Relaxed structures: Fm-3m Al(111) on Pm-3m ThRh3(111)

4 cells of Al(111) on 1 of ThRh3(111), with [01-1] along [10-1]; the film is strained by +2.9% and +2.9% in the plane and −2.2% along its normal. The learned potential PET-MAD placed the film on the substrate, for up to three pairs of terminations. DFT then relaxed up to 6 Å on each side of the interface, with the rest of the substrate held and the rest of the film rigid, and the same atoms of each slab alone.

The interface (Al24Rh15Th5), relaxed in r2SCAN+rVV10:
44
Lattice="5.791 0 0 -2.8955 5.0152 0 0 0 36" pbc="T T F"
Th -0.001 3.34 6.539
Rh 1.489 0.862 6.709
Rh 4.31 0.85 6.71
Rh 2.897 3.297 6.711
Th 0.001 0 8.956
Rh -1.429 2.52 8.968
Rh 1.427 2.519 8.972
Rh -0.001 4.989 8.976
Rh 0 1.672 11.307
Th 2.895 1.672 11.307
Rh -1.448 4.179 11.307
Rh 1.448 4.179 11.307
Rh 1.494 0.862 13.67
Rh 4.306 0.859 13.67
Th 0.003 3.343 13.731
Rh 2.896 3.292 13.67
Th -2.887 5.013 15.736
Rh 2.904 0.066 16.287
Rh 1.508 2.476 16.284
Rh 4.293 2.471 16.287
Al 0.003 3.345 18.056
Al 1.501 0.868 18.3
Al 4.292 0.869 18.301
Al 2.898 3.287 18.3
Al -0.007 1.7 20.506
Al 2.885 1.683 20.549
Al -1.428 4.173 20.51
Al 1.424 4.179 20.506
Al 2.881 0.014 22.802
Al 5.776 0.014 22.802
Al 1.433 2.521 22.802
Al 4.329 2.521 22.802
Al 1.433 0.85 25.05
Al 4.329 0.85 25.05
Al -0.015 3.357 25.05
Al 2.881 3.357 25.05
Al -0.012 1.685 27.291
Al 2.884 1.685 27.291
Al -1.459 4.193 27.291
Al 1.436 4.193 27.291
Al 2.885 0.008 29.569
Al 5.78 0.008 29.569
Al 1.437 2.516 29.569
Al 4.333 2.516 29.569

The strained slab of Fm-3m Al(111) alone (Al24), relaxed in r2SCAN+rVV10:
24
Lattice="5.791 0 0 -2.8955 5.0152 0 0 0 25.6" pbc="T T F"
Al 1.432 0.858 7.106
Al 4.328 0.858 7.106
Al -0.015 3.366 7.106
Al 2.88 3.366 7.106
Al -0.007 1.689 9.396
Al 2.888 1.689 9.396
Al -1.455 4.197 9.396
Al 1.44 4.197 9.396
Al -0.003 0.017 11.676
Al 2.892 0.017 11.676
Al -1.451 2.525 11.676
Al 1.444 2.525 11.676
Al 1.444 0.853 13.923
Al 4.34 0.853 13.923
Al -0.003 3.36 13.923
Al 2.892 3.36 13.923
Al 0 1.689 16.165
Al 2.895 1.689 16.165
Al -1.448 4.196 16.165
Al 1.447 4.196 16.165
Al 0.001 0.011 18.442
Al 2.896 0.011 18.442
Al -1.447 2.519 18.442
Al 1.448 2.519 18.442
